Relaxed structures from a DFT study of the etch step *Hf + *OH + HF(g) + HF(g) → *Hf-F + HF(g) + H2O(g) (HF turning OH into H2O, with a second HF as the proton's relay) on hydroxylated monoclinic HfO2(-111), with 2.3 terminal OH, 2.3 bridging OH and 2.3 H2O per nm²

They can include metastable forms and reference structures, such as a clean host or a free molecule. Learned potentials proposed many of the starting structures, and made any amorphous part.

A slab (F2H26Hf36O84), relaxed in r2SCAN+rVV10 with the first 54 atoms held:
148
Lattice="11.8704 0 0 -4.9449 11.0328 0 0 0 27.5" pbc="T T F"
H 5.781 0.335 6.001
H 0.175 4.016 6.001
H 6.436 7.677 6
H 2.74 1.61 6.149
H 3.403 8.965 6.148
O 3.085 2.509 6.249
H 2.27 3.106 6.204
H 9.008 5.277 6.155
H 8.532 6.772 6.205
O 3.746 9.864 6.249
H 2.931 10.46 6.204
O -2.521 6.178 6.25
O 6.57 0.337 6.549
O 7.226 7.679 6.548
O 0.965 4.016 6.55
H 7.351 2.435 6.778
H 1.745 6.111 6.779
H -3.86 9.795 6.774
O 7.866 3.129 7.224
O 2.26 6.805 7.224
O -3.345 10.486 7.223
O 10.631 0.476 7.784
O 5.025 4.154 7.785
O -0.58 7.831 7.784
O 4.208 0.469 7.934
O -1.397 4.146 7.936
O 4.867 7.824 7.935
Hf 9.511 2.274 8.338
Hf 3.906 5.952 8.338
Hf -1.699 9.63 8.337
Hf 3.778 2.548 8.42
Hf -1.828 6.225 8.42
Hf 4.438 9.903 8.42
O 8.237 0.675 8.486
O 2.632 4.353 8.487
O -2.974 8.031 8.483
Hf 6.253 0.118 8.597
O 1.75 1.951 8.561
Hf 0.649 3.796 8.598
O 8.016 5.628 8.565
Hf 6.913 7.473 8.598
O 2.41 9.307 8.561
Hf 0.501 0.396 8.899
Hf 6.766 4.074 8.9
Hf 1.161 7.751 8.899
O 5.815 2.093 9.198
O 0.21 5.771 9.199
O 6.476 9.449 9.198
O -0.583 2.231 9.48
O 5.682 5.909 9.48
O 0.077 9.586 9.479
O 8.479 3.11 9.806
O 2.873 6.789 9.806
O -2.731 10.466 9.805
O 3.734 2.821 10.456
O -1.871 6.514 10.462
O 4.398 10.202 10.461
O 6.614 0.161 10.846
O 1.011 3.848 10.841
O 7.278 7.512 10.844
O 0.202 0.291 11.019
O 6.464 3.964 11.017
O 0.865 7.648 11.027
Hf -0.151 5.673 11.349
Hf 5.469 1.982 11.36
Hf 6.122 9.356 11.361
O 4.21 0.408 11.639
Hf -0.271 2.291 11.613
O -1.403 4.092 11.61
Hf 5.997 5.962 11.616
O 4.873 7.77 11.61
Hf 0.39 9.65 11.669
O 9.647 1.685 11.814
Hf 8.503 3.48 11.811
O 4.026 5.365 11.789
Hf 2.91 7.186 11.796
O -1.57 9.025 11.808
Hf -2.691 10.828 11.815
Hf 8.391 0.1 12.047
Hf 2.798 3.773 12.016
Hf -2.827 7.447 12.041
O 1.763 1.793 12.384
O 8.025 5.468 12.397
O 2.439 9.171 12.388
O 7.23 1.935 12.577
O 1.622 5.631 12.584
O -3.973 9.295 12.57
O 4.531 2.948 12.927
O -1.081 6.594 12.945
O 5.184 10.296 12.939
O -0.251 2.654 13.633
O 5.975 6.247 13.635
O 0.393 9.921 13.686
O 3.225 7.23 13.916
O 8.805 3.531 13.953
O -2.384 10.901 13.979
O 2.418 3.684 14.129
O -3.212 7.314 14.162
O 3.104 11.021 14.194
Hf 1.479 1.693 14.491
Hf 7.725 5.367 14.539
Hf 2.126 9.054 14.533
Hf 1.98 5.64 14.699
Hf 7.566 1.943 14.828
O 6.263 8.748 14.838
Hf -3.61 9.301 14.788
O 0.234 0.135 14.926
O 5.588 1.382 14.887
Hf 4.476 3.24 14.953
O 6.49 3.801 14.957
O 0.021 5.064 14.971
Hf -1.148 6.886 14.961
O 0.928 7.44 14.972
Hf 5.147 10.577 14.98
Hf -1.307 3.477 15.094
Hf 4.988 7.178 15.093
Hf -0.649 10.861 15.255
O -1.587 8.885 15.375
O 9.632 1.622 15.486
O 3.953 5.316 15.493
O 3.191 1.723 15.561
O 9.484 5.293 15.632
O 3.891 8.964 15.657
O 0.402 2.702 16.222
O 6.657 6.374 16.173
O 1.129 9.96 16.179
H 7.179 7.073 16.608
H 1.586 10.629 16.712
H 1.23 4.06 16.789
O -3.939 9.03 16.827
O 7.271 1.696 16.87
H 0.389 2.014 16.906
O 1.714 4.933 16.9
H 5.9 2.559 17.22
O 4.97 2.941 17.187
O -0.578 7.045 17.222
H 6.672 9.908 17.174
O 5.774 10.396 17.164
H 2.592 4.744 17.26
H -0.203 7.941 17.255
F -1.164 10.899 17.251
H 8.066 1.748 17.408
H 0.159 6.442 17.409
H -3.162 9.139 17.386
H 4.407 2.206 17.47
H 5.159 9.828 17.64
H 2.518 0.508 17.69
F 1.679 0.89 17.985

A slab (FH23Hf36O83), relaxed in r2SCAN+rVV10 with the first 54 atoms held:
143
Lattice="11.8704 0 0 -4.9449 11.0328 0 0 0 27.5" pbc="T T F"
H 5.781 0.335 6.001
H 0.175 4.016 6.001
H 6.436 7.677 6
H 2.74 1.61 6.149
H 3.403 8.965 6.148
O 3.085 2.509 6.249
H 2.27 3.106 6.204
H 9.008 5.277 6.155
H 8.532 6.772 6.205
O 3.746 9.864 6.249
H 2.931 10.46 6.204
O -2.521 6.178 6.25
O 6.57 0.337 6.549
O 7.226 7.679 6.548
O 0.965 4.016 6.55
H 7.351 2.435 6.778
H 1.745 6.111 6.779
H -3.86 9.795 6.774
O 7.866 3.129 7.224
O 2.26 6.805 7.224
O -3.345 10.486 7.223
O 10.631 0.476 7.784
O 5.025 4.154 7.785
O -0.58 7.831 7.784
O 4.208 0.469 7.934
O -1.397 4.146 7.936
O 4.867 7.824 7.935
Hf 9.511 2.274 8.338
Hf 3.906 5.952 8.338
Hf -1.699 9.63 8.337
Hf 3.778 2.548 8.42
Hf -1.828 6.225 8.42
Hf 4.438 9.903 8.42
O 8.237 0.675 8.486
O 2.632 4.353 8.487
O -2.974 8.031 8.483
Hf 6.253 0.118 8.597
O 1.75 1.951 8.561
Hf 0.649 3.796 8.598
O 8.016 5.628 8.565
Hf 6.913 7.473 8.598
O 2.41 9.307 8.561
Hf 0.501 0.396 8.899
Hf 6.766 4.074 8.9
Hf 1.161 7.751 8.899
O 5.815 2.093 9.198
O 0.21 5.771 9.199
O 6.476 9.449 9.198
O -0.583 2.231 9.48
O 5.682 5.909 9.48
O 0.077 9.586 9.479
O 8.479 3.11 9.806
O 2.873 6.789 9.806
O -2.731 10.466 9.805
O 3.744 2.837 10.452
O -1.866 6.517 10.469
O 4.396 10.21 10.453
O 6.618 0.16 10.834
O 7.283 7.51 10.842
O 1.01 3.86 10.854
O 0.196 0.296 11.027
O 6.467 3.969 11.023
O 0.866 7.643 11.02
Hf 5.475 1.985 11.356
Hf -0.16 5.673 11.351
Hf 6.128 9.36 11.353
O 4.211 0.408 11.609
O -1.406 4.095 11.61
Hf 5.994 5.967 11.617
O 4.867 7.77 11.567
Hf 0.392 9.647 11.618
Hf -0.27 2.307 11.678
O 9.651 1.683 11.845
Hf 8.514 3.481 11.829
O 4.025 5.365 11.816
Hf 2.922 7.198 11.785
O -1.563 9.027 11.805
Hf -2.705 10.837 11.806
Hf 8.39 0.097 12.038
Hf 2.804 3.752 12.013
Hf -2.824 7.462 12.048
O 1.778 1.801 12.363
O 8.025 5.483 12.397
O 2.419 9.171 12.387
O 7.235 1.935 12.567
O 1.623 5.633 12.594
O -3.979 9.292 12.55
O 4.517 2.909 12.927
O 5.146 10.244 12.932
O -1.05 6.596 12.98
O 5.965 6.318 13.634
O 0.398 9.955 13.642
O -0.215 2.697 13.686
O 3.225 7.261 13.901
O -2.364 10.883 13.932
O 8.828 3.547 13.989
O 2.456 3.664 14.153
O -3.192 7.381 14.156
O 3.066 11.022 14.184
Hf 1.474 1.681 14.497
Hf 7.726 5.381 14.503
Hf 2.142 9.071 14.542
Hf 1.979 5.653 14.63
O 0.218 0.102 14.738
Hf 7.605 1.978 14.795
O 6.459 3.832 14.821
Hf -3.626 9.319 14.796
O 5.603 1.417 14.903
O 6.262 8.746 14.936
Hf 4.459 3.203 14.969
Hf -1.119 6.94 14.999
O 0.941 7.478 15.041
Hf 5.126 10.588 14.963
Hf 4.963 7.191 15.116
Hf -0.611 10.853 15.105
O 0.125 5.096 15.185
Hf -1.284 3.513 15.315
O 9.63 1.575 15.419
O -2.384 5.389 15.51
O -1.562 8.963 15.471
O 3.226 1.612 15.626
O 3.838 5.356 15.562
O 3.872 8.98 15.648
O 0.452 2.443 16.161
O 6.605 6.298 16.199
O 1.066 10.052 16.193
H 1.578 10.745 16.641
H 7.119 6.971 16.673
O 7.298 1.867 16.845
O -3.904 9.174 16.849
H 0.806 2.811 16.973
O 5.138 3.281 17.132
O 5.84 10.672 17.118
H 11.092 0.555 17.198
H 5.992 2.731 17.17
H 6.666 10.098 17.187
F -1.453 3.772 17.303
H 5.42 4.196 17.271
O -1.004 6.658 17.308
H 8.086 1.949 17.392
H -3.102 9.139 17.377
H -1.165 5.702 17.456
H -0.188 6.898 17.758

A slab (FH23Hf36O83), relaxed in r2SCAN+rVV10 with the first 54 atoms held:
143
Lattice="11.8704 0 0 -4.9449 11.0328 0 0 0 27.5" pbc="T T F"
H 5.781 0.335 6.001
H 0.175 4.016 6.001
H 6.436 7.677 6
H 2.74 1.61 6.149
H 3.403 8.965 6.148
O 3.085 2.509 6.249
H 2.27 3.106 6.204
H 9.008 5.277 6.155
H 8.532 6.772 6.205
O 3.746 9.864 6.249
H 2.931 10.46 6.204
O -2.521 6.178 6.25
O 6.57 0.337 6.549
O 7.226 7.679 6.548
O 0.965 4.016 6.55
H 7.351 2.435 6.778
H 1.745 6.111 6.779
H -3.86 9.795 6.774
O 7.866 3.129 7.224
O 2.26 6.805 7.224
O -3.345 10.486 7.223
O 10.631 0.476 7.784
O 5.025 4.154 7.785
O -0.58 7.831 7.784
O 4.208 0.469 7.934
O -1.397 4.146 7.936
O 4.867 7.824 7.935
Hf 9.511 2.274 8.338
Hf 3.906 5.952 8.338
Hf -1.699 9.63 8.337
Hf 3.778 2.548 8.42
Hf -1.828 6.225 8.42
Hf 4.438 9.903 8.42
O 8.237 0.675 8.486
O 2.632 4.353 8.487
O -2.974 8.031 8.483
Hf 6.253 0.118 8.597
O 1.75 1.951 8.561
Hf 0.649 3.796 8.598
O 8.016 5.628 8.565
Hf 6.913 7.473 8.598
O 2.41 9.307 8.561
Hf 0.501 0.396 8.899
Hf 6.766 4.074 8.9
Hf 1.161 7.751 8.899
O 5.815 2.093 9.198
O 0.21 5.771 9.199
O 6.476 9.449 9.198
O -0.583 2.231 9.48
O 5.682 5.909 9.48
O 0.077 9.586 9.479
O 8.479 3.11 9.806
O 2.873 6.789 9.806
O -2.731 10.466 9.805
O 3.738 2.853 10.461
O -1.864 6.525 10.462
O 4.399 10.204 10.459
O 6.62 0.163 10.839
O 1.015 3.844 10.841
O 7.279 7.515 10.839
O 0.205 0.292 11.021
O 6.469 3.971 11.021
O 0.865 7.646 11.023
Hf 5.459 1.996 11.361
Hf -0.142 5.67 11.361
Hf 6.121 9.349 11.359
O 4.206 0.413 11.6
Hf -0.264 2.292 11.616
O -1.398 4.09 11.604
Hf 6 5.97 11.621
O 4.864 7.769 11.605
Hf 0.397 9.648 11.619
O 9.648 1.684 11.819
Hf 8.508 3.487 11.809
O 4.039 5.364 11.82
Hf 2.904 7.167 11.812
O -1.562 9.033 11.816
Hf -2.698 10.838 11.808
Hf 8.393 0.101 12.04
Hf 2.788 3.781 12.046
Hf -2.819 7.453 12.04
O 1.774 1.806 12.389
O 8.035 5.481 12.397
O 2.43 9.162 12.4
O 7.233 1.942 12.572
O 1.626 5.619 12.588
O -3.976 9.289 12.568
O 4.507 2.924 12.941
O -1.092 6.59 12.95
O 5.173 10.278 12.938
O -0.24 2.643 13.629
O 6.023 6.332 13.632
O 0.412 10.003 13.628
O 8.841 3.553 13.943
O -2.372 10.903 13.934
O 3.217 7.228 13.95
O 8.039 0.003 14.187
O 2.42 3.674 14.205
O -3.173 7.348 14.188
Hf 1.491 1.688 14.513
Hf 7.747 5.383 14.53
Hf 2.136 9.067 14.539
O 0.237 0.135 14.84
Hf 7.595 1.972 14.801
Hf 2.001 5.658 14.807
Hf -3.612 9.322 14.794
O 5.61 1.42 14.9
O 6.505 3.822 14.861
O 0.022 5.075 14.941
O 0.883 7.501 14.892
O 6.272 8.766 14.912
Hf 4.471 3.228 14.977
Hf -1.123 6.922 14.973
Hf 5.133 10.579 14.972
Hf -1.269 3.497 15.086
Hf 4.992 7.178 15.104
Hf -0.604 10.857 15.105
O 4.045 5.284 15.436
O -1.573 8.975 15.446
O 9.641 1.624 15.473
O 3.218 1.617 15.638
O 3.887 8.987 15.631
O 9.487 5.305 15.663
O 0.365 2.595 16.211
O 6.654 6.341 16.201
O 1.068 10.046 16.177
H 7.162 7.054 16.627
H 1.577 10.744 16.626
H 0.913 3.201 16.724
O 7.276 1.728 16.848
F 1.776 5.675 16.819
O -3.919 9.076 16.845
O 5.839 10.626 17.147
H 11.148 0.487 17.222
H 5.963 2.65 17.201
O 5.13 3.216 17.156
H 0.371 6.411 17.201
O -0.557 6.768 17.194
H 6.641 10.017 17.195
H 5.415 4.122 17.334
H 8.068 1.707 17.393
H -3.117 9.089 17.377
H -1.11 6.079 17.578

A slab (FH23Hf36O83), relaxed in r2SCAN+rVV10 with the first 54 atoms held:
143
Lattice="11.8704 0 0 -4.9449 11.0328 0 0 0 27.5" pbc="T T F"
H 5.78 0.34 6
H 0.18 4.02 6
H 6.44 7.68 6
H 2.74 1.61 6.15
H 2.27 3.11 6.2
H 9.01 5.28 6.15
H 8.53 6.77 6.2
H 3.4 8.96 6.15
H 2.93 10.46 6.2
O 3.08 2.51 6.25
O -2.52 6.18 6.25
O 3.75 9.86 6.25
O 6.57 0.34 6.55
O 0.96 4.02 6.55
O 7.23 7.68 6.55
H 7.35 2.44 6.78
H 1.75 6.11 6.78
H -3.86 9.79 6.77
O 7.87 3.13 7.22
O 2.26 6.81 7.22
O -3.34 10.49 7.22
O 10.63 0.48 7.78
O 5.03 4.15 7.78
O -0.58 7.83 7.78
O 4.21 0.47 7.93
O -1.4 4.15 7.94
O 4.87 7.82 7.94
Hf 9.51 2.27 8.34
Hf 3.91 5.95 8.34
Hf -1.7 9.63 8.34
Hf 3.78 2.55 8.42
Hf -1.83 6.22 8.42
Hf 4.44 9.9 8.42
O 8.24 0.68 8.49
O 2.63 4.35 8.49
O -2.97 8.03 8.48
Hf 6.25 0.12 8.6
O 1.75 1.95 8.56
Hf 0.65 3.8 8.6
O 8.02 5.63 8.57
Hf 6.91 7.47 8.6
O 2.41 9.31 8.56
Hf 0.5 0.4 8.9
Hf 6.77 4.07 8.9
Hf 1.16 7.75 8.9
O 5.82 2.09 9.2
O 0.21 5.77 9.2
O 6.48 9.45 9.2
O -0.58 2.23 9.48
O 5.68 5.91 9.48
O 0.08 9.59 9.48
O 8.48 3.11 9.81
O 2.87 6.79 9.81
O -2.73 10.47 9.81
O 3.743 2.859 10.461
O -1.86 6.533 10.462
O 4.403 10.211 10.458
O 6.621 0.166 10.839
O 1.018 3.845 10.843
O 7.282 7.515 10.839
O 0.204 0.295 11.025
O 6.47 3.973 11.022
O 0.863 7.648 11.026
Hf 5.462 1.996 11.363
Hf -0.14 5.671 11.361
Hf 6.123 9.351 11.361
O 4.203 0.415 11.591
Hf -0.264 2.297 11.62
O -1.4 4.09 11.587
Hf 6.001 5.973 11.624
O 4.864 7.77 11.592
Hf 0.398 9.651 11.619
O 9.653 1.687 11.831
Hf 8.51 3.489 11.813
O 4.042 5.364 11.826
Hf 2.905 7.168 11.812
O -1.557 9.034 11.832
Hf -2.7 10.841 11.809
Hf 8.394 0.106 12.039
Hf 2.789 3.782 12.048
Hf -2.816 7.453 12.041
O 1.771 1.809 12.393
O 8.036 5.484 12.397
O 2.435 9.166 12.391
O 7.234 1.944 12.574
O 1.629 5.618 12.588
O -3.976 9.292 12.569
O 4.505 2.915 12.946
O 5.167 10.27 12.94
O -1.102 6.561 12.953
O -0.227 2.694 13.633
O 6.033 6.352 13.631
O 0.43 10.041 13.623
O 8.849 3.556 13.945
O 3.242 7.239 13.943
O -2.368 10.907 13.936
O 8.042 0.01 14.191
O 2.423 3.684 14.209
O -3.166 7.363 14.192
Hf 1.491 1.701 14.515
Hf 7.753 5.388 14.526
Hf 2.148 9.07 14.517
O 0.234 0.145 14.812
Hf 7.603 1.979 14.808
O 6.508 3.826 14.844
Hf 2.015 5.675 14.802
O 0.882 7.516 14.767
Hf -3.61 9.331 14.798
O 5.621 1.42 14.932
O 6.277 8.776 14.927
Hf 4.477 3.235 14.98
O 0.046 5.097 15.039
Hf -1.124 6.915 14.976
Hf 5.134 10.587 14.973
Hf -1.264 3.511 15.108
Hf 5.001 7.186 15.111
Hf -0.606 10.87 15.094
O 4.06 5.285 15.423
O 9.649 1.634 15.471
O -1.564 8.987 15.464
O 3.218 1.626 15.637
O -2.374 5.313 15.637
O 3.886 8.992 15.634
O 0.361 2.572 16.216
O 6.659 6.333 16.201
O 1.035 9.989 16.201
H 7.174 7.023 16.652
H 1.555 10.667 16.663
H 0.898 3.153 16.767
F 1.866 5.883 16.805
O 7.295 1.765 16.857
O -3.917 9.131 16.85
O -0.412 7.091 17.145
O 5.841 10.656 17.14
H 11.141 0.522 17.21
H 5.979 2.671 17.201
O 5.142 3.233 17.154
H 0.443 6.588 17.182
H -0.146 8.022 17.192
H 6.649 10.054 17.195
H 5.422 4.14 17.334
H 8.085 1.761 17.405
H -3.127 9.132 17.397

A slab (FH23Hf36O83), relaxed in r2SCAN+rVV10 with the first 54 atoms held:
143
Lattice="11.8704 0 0 -4.9449 11.0328 0 0 0 27.5" pbc="T T F"
H 5.78 0.34 6
H 0.18 4.02 6
H 6.44 7.68 6
H 2.74 1.61 6.15
H 2.27 3.11 6.2
H 9.01 5.28 6.15
H 8.53 6.77 6.2
H 3.4 8.96 6.15
H 2.93 10.46 6.2
O 3.08 2.51 6.25
O -2.52 6.18 6.25
O 3.75 9.86 6.25
O 6.57 0.34 6.55
O 0.96 4.02 6.55
O 7.23 7.68 6.55
H 7.35 2.44 6.78
H 1.75 6.11 6.78
H -3.86 9.79 6.77
O 7.87 3.13 7.22
O 2.26 6.81 7.22
O -3.34 10.49 7.22
O 10.63 0.48 7.78
O 5.03 4.15 7.78
O -0.58 7.83 7.78
O 4.21 0.47 7.93
O -1.4 4.15 7.94
O 4.87 7.82 7.94
Hf 9.51 2.27 8.34
Hf 3.91 5.95 8.34
Hf -1.7 9.63 8.34
Hf 3.78 2.55 8.42
Hf -1.83 6.22 8.42
Hf 4.44 9.9 8.42
O 8.24 0.68 8.49
O 2.63 4.35 8.49
O -2.97 8.03 8.48
Hf 6.25 0.12 8.6
O 1.75 1.95 8.56
Hf 0.65 3.8 8.6
O 8.02 5.63 8.57
Hf 6.91 7.47 8.6
O 2.41 9.31 8.56
Hf 0.5 0.4 8.9
Hf 6.77 4.07 8.9
Hf 1.16 7.75 8.9
O 5.82 2.09 9.2
O 0.21 5.77 9.2
O 6.48 9.45 9.2
O -0.58 2.23 9.48
O 5.68 5.91 9.48
O 0.08 9.59 9.48
O 8.48 3.11 9.81
O 2.87 6.79 9.81
O -2.73 10.47 9.81
O 3.744 2.86 10.461
O -1.86 6.538 10.461
O 4.404 10.212 10.459
O 6.623 0.167 10.84
O 1.018 3.841 10.841
O 7.283 7.516 10.842
O 0.207 0.296 11.024
O 6.47 3.973 11.022
O 0.863 7.65 11.027
Hf 5.462 1.997 11.362
Hf -0.142 5.671 11.362
Hf 6.123 9.351 11.361
O 4.202 0.415 11.585
Hf -0.265 2.299 11.616
O -1.403 4.089 11.574
Hf 6.001 5.975 11.625
O 4.865 7.772 11.595
Hf 0.401 9.652 11.619
O 9.653 1.688 11.831
Hf 8.509 3.489 11.81
O 4.044 5.365 11.825
Hf 2.902 7.168 11.813
O -1.554 9.033 11.841
Hf -2.698 10.84 11.807
Hf 8.395 0.107 12.042
Hf 2.788 3.788 12.048
Hf -2.813 7.449 12.044
O 1.772 1.808 12.396
O 8.032 5.483 12.401
O 2.439 9.169 12.395
O 7.235 1.946 12.577
O 1.629 5.617 12.575
O -3.975 9.294 12.573
O 4.506 2.915 12.947
O 5.175 10.279 12.942
O -1.117 6.537 12.955
O -0.222 2.709 13.627
O 6.027 6.349 13.635
O 0.439 10.064 13.618
O 8.864 3.554 13.943
O 3.245 7.233 13.943
O -2.371 10.916 13.932
O 8.054 0.018 14.196
O 2.426 3.689 14.207
O -3.166 7.364 14.198
Hf 1.501 1.708 14.502
Hf 7.753 5.393 14.528
Hf 2.142 9.065 14.52
O 0.856 7.522 14.689
O 0.243 0.152 14.847
Hf 7.606 1.979 14.814
O 6.517 3.826 14.843
Hf 2.01 5.685 14.815
Hf -3.611 9.334 14.797
O 5.628 1.424 14.94
O 6.275 8.776 14.918
Hf 4.479 3.234 14.978
Hf -1.122 6.918 14.987
Hf 5.139 10.586 14.975
Hf -1.272 3.514 15.102
O 0.054 5.1 15.075
Hf 4.993 7.187 15.113
Hf -0.605 10.875 15.09
O 4.065 5.269 15.442
O 9.66 1.649 15.503
O -1.572 9.002 15.462
O 3.221 1.627 15.632
O -2.378 5.307 15.638
O 3.889 8.999 15.623
F 0.374 2.586 16.126
O 6.654 6.335 16.206
O 1.031 9.985 16.195
H 7.171 7.033 16.646
H 1.555 10.657 16.663
O 1.95 6.228 16.805
O -3.931 9.087 16.849
O 7.296 1.752 16.863
O -0.406 7.125 17.12
H 5.986 2.666 17.203
O 5.171 3.26 17.155
H 0.528 6.712 17.161
H -0.24 8.077 17.19
H 6.637 9.985 17.193
O 5.816 10.576 17.157
H 11.089 0.438 17.308
H 5.511 4.159 17.267
H 8.089 1.758 17.406
H 2.566 5.823 17.418
H -3.146 9.093 17.403

A slab (FH23Hf36O83), relaxed in r2SCAN+rVV10 with the first 54 atoms held:
143
Lattice="11.8704 0 0 -4.9449 11.0328 0 0 0 27.5" pbc="T T F"
H 5.781 0.335 6.001
H 0.175 4.016 6.001
H 6.436 7.677 6
H 2.74 1.61 6.149
H 3.403 8.965 6.148
O 3.085 2.509 6.249
H 2.27 3.106 6.204
H 9.008 5.277 6.155
H 8.532 6.772 6.205
O 3.746 9.864 6.249
H 2.931 10.46 6.204
O -2.521 6.178 6.25
O 6.57 0.337 6.549
O 7.226 7.679 6.548
O 0.965 4.016 6.55
H 7.351 2.435 6.778
H 1.745 6.111 6.779
H -3.86 9.795 6.774
O 7.866 3.129 7.224
O 2.26 6.805 7.224
O -3.345 10.486 7.223
O 10.631 0.476 7.784
O 5.025 4.154 7.785
O -0.58 7.831 7.784
O 4.208 0.469 7.934
O -1.397 4.146 7.936
O 4.867 7.824 7.935
Hf 9.511 2.274 8.338
Hf 3.906 5.952 8.338
Hf -1.699 9.63 8.337
Hf 3.778 2.548 8.42
Hf -1.828 6.225 8.42
Hf 4.438 9.903 8.42
O 8.237 0.675 8.486
O 2.632 4.353 8.487
O -2.974 8.031 8.483
Hf 6.253 0.118 8.597
O 1.75 1.951 8.561
Hf 0.649 3.796 8.598
O 8.016 5.628 8.565
Hf 6.913 7.473 8.598
O 2.41 9.307 8.561
Hf 0.501 0.396 8.899
Hf 6.766 4.074 8.9
Hf 1.161 7.751 8.899
O 5.815 2.093 9.198
O 0.21 5.771 9.199
O 6.476 9.449 9.198
O -0.583 2.231 9.48
O 5.682 5.909 9.48
O 0.077 9.586 9.479
O 8.479 3.11 9.806
O 2.873 6.789 9.806
O -2.731 10.466 9.805
O 3.742 2.83 10.454
O -1.866 6.513 10.467
O 4.394 10.204 10.458
O 6.618 0.159 10.836
O 7.279 7.513 10.842
O 1.011 3.859 10.854
O 0.197 0.295 11.025
O 6.466 3.966 11.022
O 0.866 7.641 11.019
Hf 5.475 1.984 11.358
Hf -0.159 5.671 11.35
Hf 6.125 9.361 11.355
O 4.213 0.406 11.62
O -1.405 4.095 11.614
Hf 5.994 5.962 11.616
O 4.867 7.771 11.585
Hf 0.392 9.644 11.619
Hf -0.27 2.305 11.676
O 9.648 1.684 11.834
Hf 8.515 3.481 11.828
O 4.021 5.362 11.808
Hf 2.92 7.192 11.786
O -1.566 9.027 11.8
Hf -2.704 10.84 11.807
Hf 8.39 0.098 12.043
Hf 2.802 3.747 12.018
Hf -2.825 7.46 12.041
O 1.776 1.798 12.371
O 8.024 5.482 12.394
O 2.419 9.166 12.389
O 7.237 1.934 12.568
O 1.621 5.63 12.599
O -3.982 9.298 12.557
O 4.521 2.91 12.931
O 5.163 10.274 12.937
O -1.05 6.603 12.972
O 5.955 6.279 13.631
O 0.388 9.934 13.645
O -0.218 2.678 13.681
O 3.215 7.256 13.907
O -2.389 10.878 13.933
O 8.826 3.553 13.991
O -3.19 7.37 14.142
O 2.453 3.66 14.152
O 3.055 11.004 14.184
Hf 1.463 1.682 14.519
Hf 7.723 5.376 14.508
Hf 2.137 9.065 14.546
Hf 1.97 5.643 14.638
Hf 7.607 1.97 14.793
O 6.46 3.824 14.834
Hf -3.634 9.301 14.79
O 0.232 0.09 14.894
O 5.607 1.406 14.905
O 6.249 8.724 14.86
Hf 4.457 3.196 14.975
Hf -1.126 6.937 14.988
Hf 5.134 10.587 14.969
Hf 4.963 7.177 15.1
O 0.937 7.476 15.058
Hf -0.621 10.848 15.101
O 0.095 5.11 15.153
Hf -1.292 3.513 15.313
O 9.633 1.553 15.376
O -2.39 5.399 15.533
O -1.585 8.968 15.48
O 3.231 1.598 15.62
O 3.837 5.346 15.562
O 3.867 8.973 15.673
O 0.509 2.586 16.134
O 6.608 6.322 16.193
O 1.055 10.05 16.199
H 7.129 7.028 16.618
H 1.56 10.76 16.629
O 7.325 1.866 16.846
O -3.962 8.957 16.832
H 0.404 2.218 17.015
O 5.143 3.252 17.137
H 6.009 2.717 17.166
H 6.632 9.846 17.18
O 5.774 10.388 17.168
F 10.255 3.601 17.275
H 5.407 4.17 17.289
O -0.998 6.707 17.317
H 8.127 2.007 17.363
H -3.163 8.946 17.367
H -1.196 5.767 17.484
H 5.12 9.868 17.647
H -0.154 6.91 17.734
